Relaxed point defects in Ba3Dy2O6 (I4/mmm)

Each is one defect in a periodic cell, named by the atoms that it adds and removes. Nearby atoms may have rearranged, and its site needn't be the most stable one. Unless it was free, the lattice is the bulk crystal's, which may come from another functional.

Ba in place of one O atom (Ba16Dy10O29, charge +3, atomic moments summing to 0.4 μB), loosely relaxed in r2SCAN:
55
Lattice="8.7512 -4.3756 0 -4.3756 -8.7512 0 -2.1878 -2.1878 -10.7214" pbc="T T T"
Ba -6.516 -10.903 -10.696
Ba -2.124 -10.949 -10.697
Ba -2.181 -6.577 -10.718
Ba 2.109 -6.506 -10.697
Ba 2.23 -11.016 -10.57
O -2.169 -8.741 -9.069
O 2.216 -8.685 -9.104
O -2.229 -4.299 -9.079
O 0.027 -10.989 -8.968
O -0.086 -6.573 -9.013
O 2.202 -13.2 -8.904
O -4.312 -10.927 -8.936
O 4.394 -10.923 -8.907
O 2.209 -4.489 -8.931
Dy -0.017 -8.83 -8.672
Dy -0.015 -4.363 -8.691
Dy -4.293 -8.702 -8.575
Dy 4.369 -8.741 -8.45
Dy 0.01 -13.142 -8.388
O 4.392 -6.57 -8.063
Ba 1.622 -6.583 -7.016
Ba -1.708 -2.163 -7.028
Ba -2.079 -10.862 -6.759
Ba -2.231 -6.532 -6.769
Ba 2.199 -10.932 -6.68
O 0.025 -8.797 -6.558
O -0.144 -4.432 -6.574
O -4.252 -8.854 -6.47
O 0.072 -12.813 -6.297
O 4.398 -9.071 -6.319
Ba 4.269 -6.576 -5.392
O 1.874 -6.536 -4.382
O -1.891 -10.732 -4.201
O -2.155 -6.673 -4.125
O 2.298 -11.055 -4.035
Ba -4.218 -8.668 -3.893
Ba 0.003 -8.701 -3.92
Ba 0.039 -4.492 -3.909
Ba 4.424 -3.84 -3.708
Ba 4.415 -9.254 -3.638
O 4.458 -6.521 -2.735
Dy 2.254 -6.555 -2.28
O -0.041 -2.173 -2.32
Dy 6.553 -6.546 -2.125
Dy 2.16 -2.131 -2.134
Dy -2.076 -6.609 -2.014
Dy 2.228 -10.938 -1.923
O 2.355 -8.716 -1.751
O 0.087 -6.56 -1.778
O 2.262 -4.362 -1.774
O -2.216 -4.333 -1.757
O 0.024 -10.875 -1.677
O 4.437 -10.987 -1.638
O -2.2 -8.763 -1.583
O 6.524 -4.436 -1.438

Dy in place of one O atom (Ba15Dy11O29, charge +3), relaxed in r2SCAN:
55
Lattice="8.7512 -4.3756 0 -4.3756 -8.7512 0 -2.1878 -2.1878 -10.7214" pbc="T T T"
Ba -2.149 -10.964 -10.669
Ba 2.234 -6.529 -10.701
Ba 2.277 -11.024 -10.529
O -2.221 -8.702 -9.194
O -0.018 -6.552 -9.092
O 4.384 -6.533 -9.082
O -4.372 -10.919 -8.951
O -2.21 -4.354 -8.957
O 2.159 -8.751 -8.887
O 2.217 -4.419 -8.932
O 2.198 -13.092 -8.752
Dy -0.003 -4.352 -8.675
Dy -0.095 -8.781 -8.635
O -0.008 -10.989 -8.504
O 4.362 -10.871 -8.533
Dy -4.315 -8.718 -8.514
Dy 4.381 -8.643 -8.473
Dy -0.004 -13.214 -8.375
Ba 1.757 -6.569 -7.064
Ba 6.91 -6.578 -6.96
Ba -2.24 -10.928 -6.753
Ba 2.203 -10.84 -6.824
Ba -2.143 -6.522 -6.774
O -0.184 -8.444 -6.557
O -0.024 -4.416 -6.551
O -4.206 -9.042 -6.436
O 4.378 -8.37 -6.308
O 4.32 -4.851 -6.245
Dy 4.193 -6.621 -5.065
O 2.111 -6.707 -4.424
O -1.9 -10.797 -4.195
O 2.169 -10.748 -4.105
O -2.316 -6.689 -4.134
Ba -0.012 -8.682 -3.982
Ba -4.228 -8.772 -3.858
Ba 0.116 -4.462 -3.893
Ba 4.476 -9.309 -3.679
Ba 4.529 -3.824 -3.747
O 4.448 -6.57 -2.863
Dy 2.271 -6.594 -2.251
Dy 6.562 -6.588 -2.234
O 0.016 -2.238 -2.068
Dy 2.229 -2.17 -2.107
Dy 2.237 -10.876 -1.969
Dy -2.084 -6.641 -2.024
O 0.097 -6.555 -2.004
O 6.541 -4.388 -1.91
O 2.324 -4.422 -1.833
O -2.245 -4.384 -1.699
O 4.426 -10.982 -1.599
O 0.063 -10.898 -1.613
O -2.143 -8.786 -1.607
O 2.397 -8.665 -1.465
Ba 8.722 -4.406 -0.007
Ba 0.021 -4.325 -0.036

Dy in place of one O atom (Ba15Dy11O29, charge +5), loosely relaxed in r2SCAN:
55
Lattice="8.7512 -4.3756 0 -4.3756 -8.7512 0 -2.1878 -2.1878 -10.7214" pbc="T T T"
Ba -2.204 -6.566 -10.66
Ba 2.146 -15.233 -10.579
Ba -2.223 -10.993 -10.597
Ba 2.192 -6.432 -10.607
Ba 2.227 -11.068 -10.437
O -2.29 -4.365 -9.161
O -2.245 -8.715 -9.128
O 2.143 -8.724 -9.049
O -0.11 -6.548 -8.97
O -4.434 -10.904 -8.9
O 4.326 -6.519 -8.923
O 2.116 -4.409 -8.812
O 2.182 -13.144 -8.714
O -0.033 -10.997 -8.708
Dy -0.097 -8.812 -8.661
Dy -0.126 -4.321 -8.629
O 4.336 -10.891 -8.502
Dy 4.335 -8.662 -8.498
Dy -4.336 -8.719 -8.441
Dy -0.038 -13.18 -8.35
Ba 1.625 -6.568 -7.082
Ba -2.174 -6.582 -6.753
Ba -2.178 -10.908 -6.718
Ba 2.178 -10.786 -6.739
Ba 6.96 -6.474 -6.75
O -0.119 -8.59 -6.551
O -0.285 -4.426 -6.51
O -4.222 -9.075 -6.351
O 4.124 -8.485 -6.345
O 4.346 -4.702 -6.24
Dy 4.074 -6.606 -5.33
O 2.216 -6.538 -4.282
O -1.7 -10.805 -4.197
O 2.243 -10.881 -4.062
O -2.258 -6.592 -4.074
O 5.719 -6.677 -4.029
Ba 0.052 -4.573 -3.953
Ba -0.015 -8.746 -3.926
Ba -4.232 -8.643 -3.8
Ba 4.476 -9.246 -3.683
Ba 4.575 -3.892 -3.724
O -0.003 -2.305 -2.528
Dy 2.225 -2.188 -2.15
Dy 2.129 -6.565 -2.137
Dy 6.706 -6.594 -2.139
Dy -2.13 -6.62 -1.954
Dy 2.234 -10.877 -1.937
O 0.075 -6.56 -1.902
O 2.415 -4.439 -1.761
O -2.223 -8.797 -1.662
O 6.469 -4.458 -1.707
O 4.416 -10.996 -1.618
O 0.053 -10.844 -1.627
O 2.525 -8.641 -1.629
O -2.31 -4.316 -1.563

Dy in place of one O atom (Ba15Dy11O29, charge +4, atomic moments summing to 0.4 μB), relaxed in r2SCAN:
55
Lattice="8.7512 -4.3756 0 -4.3756 -8.7512 0 -2.1878 -2.1878 -10.7214" pbc="T T T"
Ba -2.154 -10.967 -10.665
Ba 2.224 -6.499 -10.677
Ba 6.545 -6.545 -10.685
Ba 2.253 -11.044 -10.494
O -2.224 -8.706 -9.161
O -0.034 -6.557 -9.061
O 4.371 -6.543 -9.057
O 2.172 -8.746 -8.954
O -2.239 -4.365 -9.045
O -4.392 -10.914 -8.946
O 2.193 -4.422 -8.891
O 2.192 -13.127 -8.778
Dy -0.035 -4.342 -8.677
O -0.001 -11.006 -8.555
Dy -0.087 -8.804 -8.647
O 4.338 -10.876 -8.486
Dy -4.32 -8.716 -8.493
Dy 4.379 -8.653 -8.452
Dy -0.011 -13.22 -8.372
Ba 1.721 -6.579 -7.106
Ba 6.903 -6.56 -6.945
Ba -2.231 -10.908 -6.754
Ba 2.179 -10.862 -6.797
Ba -2.125 -6.544 -6.783
O -0.152 -8.495 -6.562
O -0.108 -4.416 -6.555
O -4.243 -9.065 -6.408
O 4.384 -8.365 -6.287
O 4.417 -4.827 -6.234
Dy 4.084 -6.602 -5.101
O 2.043 -6.614 -4.427
O -1.83 -10.797 -4.202
O 2.226 -10.808 -4.081
O -2.247 -6.623 -4.107
Ba -0.019 -8.683 -3.964
Ba 0.134 -4.51 -3.927
Ba -4.191 -8.718 -3.847
Ba 4.47 -9.32 -3.684
Ba 4.533 -3.809 -3.738
O 4.494 -6.59 -2.98
O 0 -2.26 -2.268
Dy 2.279 -6.585 -2.246
Dy 6.59 -6.592 -2.236
Dy 2.222 -2.166 -2.127
Dy -2.069 -6.614 -1.989
Dy 2.241 -10.883 -1.945
O 0.122 -6.548 -1.947
O 2.351 -4.422 -1.819
O 6.529 -4.437 -1.828
O 4.437 -10.988 -1.621
O 0.06 -10.886 -1.62
O -2.158 -8.774 -1.643
O -2.257 -4.329 -1.609
O 2.414 -8.669 -1.511
Ba 0.046 -4.358 -0.026

Dy in place of one Ba atom (Ba14Dy11O30, charge +1), loosely relaxed in r2SCAN:
55
Lattice="8.7512 -4.3756 0 -4.3756 -8.7512 0 -2.1878 -2.1878 -10.7214" pbc="T T T"
Ba 2.191 -10.909 -10.704
Ba 2.178 -6.56 -10.693
O -4.63 -10.872 -9.435
O -2.286 -4.108 -9.433
O -0.002 -10.892 -9.223
O 4.393 -10.919 -9.1
O -2.203 -8.791 -9.118
O 2.062 -4.291 -8.955
O 2.183 -8.673 -8.906
O -0.14 -6.498 -8.836
Dy -4.421 -8.759 -8.707
Dy -0.145 -4.271 -8.666
Dy -0.038 -8.763 -8.589
Dy 4.399 -8.698 -8.588
Dy -0.039 -13.038 -8.517
O 2.138 -12.998 -8.544
O 4.236 -6.487 -8.355
Ba 2.031 -6.487 -6.925
Ba -2.212 -10.9 -6.807
Ba 2.189 -10.931 -6.765
Ba -2.294 -6.668 -6.812
Ba 6.54 -6.477 -6.831
O -4.137 -8.859 -6.611
O -0.239 -4.093 -6.563
O -0.122 -12.607 -6.459
O 4.636 -9.047 -6.51
O -0.005 -8.904 -6.474
O 2.25 -6.43 -4.303
O 1.995 -2.373 -4.263
O 2.629 -11.168 -4.154
O -2.235 -6.894 -4.24
O 6.486 -6.157 -4.214
Ba -4.314 -8.837 -4.083
Ba 4.39 -8.785 -3.979
Ba 0.032 -4.387 -3.994
Ba 4.353 -4.394 -4.008
Ba 0.004 -8.766 -3.888
Dy -2.187 -6.625 -2.156
Dy 2.226 -6.588 -2.193
Dy 2.228 -2.283 -2.191
Dy 2.335 -11.046 -2.069
Dy 6.571 -6.509 -2.13
O -2.175 -4.377 -2.138
O 0.095 -11.035 -1.994
O 2.33 -8.829 -2.004
O 0.003 -6.674 -1.905
O -2.302 -8.86 -1.705
O 4.409 -6.511 -1.69
O 2.172 -4.417 -1.657
O 0.041 -2.066 -1.703
O 4.488 -11.17 -1.266
O 6.798 -4.431 -1.189
Dy 0.213 -0.21 -0.338
Ba 0.001 -8.762 -0.048
Ba -0.018 -4.382 -0.036
